Relaxed surfaces of Ag2GeSe2S (Cmc21)

Miller indices refer to the conventional cell with roughly a = 12.5 Å, b = 7.3 Å, c = 6.7 Å. A slab's termination, or an adsorbate's site, needn't be the most stable one. Unless it was free, the lattice is the bulk crystal's, which may come from another functional.

A (100) slab (12 Ag, 6 Ge, 6 S and 12 Se atoms), relaxed in r2SCAN+rVV10 with the first 12 atoms held:
36
Lattice="6.5637 0 0 0 7.2202 0 0 0 30.4467" pbc="T T F"
Se 2.586 2.199 13.248
Se 5.868 5.022 13.248
Ag 0.01 2.529 13.558
Ag 3.292 4.692 13.558
S 5.487 0.97 15.223
Ge 3.128 1.127 15.223
Ge 6.41 6.093 15.223
S 2.205 6.25 15.223
Ag 0.01 2.529 16.888
Ag 3.292 4.692 16.888
Se 2.586 2.199 17.199
Se 5.868 5.022 17.199
Se 5.928 1.499 7.127
Se 2.647 5.721 7.127
Ag 3.579 0.766 7.956
Ag 0.297 6.455 7.956
Ge 6.465 2.508 9.127
Ge 3.183 4.713 9.127
S 2.27 2.61 9.153
S 5.552 4.61 9.153
Ag 3.308 1.075 10.917
Ag 0.026 6.145 10.917
Se 5.903 1.439 11.118
Se 2.622 5.782 11.118
Se 5.903 1.439 19.329
Se 2.622 5.782 19.329
Ag 3.308 1.075 19.53
Ag 0.026 6.145 19.53
Ge 6.465 2.508 21.32
S 2.27 2.61 21.294
S 5.552 4.61 21.294
Ge 3.183 4.713 21.32
Ag 3.579 0.766 22.49
Ag 0.297 6.455 22.49
Se 5.928 1.499 23.32
Se 2.647 5.721 23.32
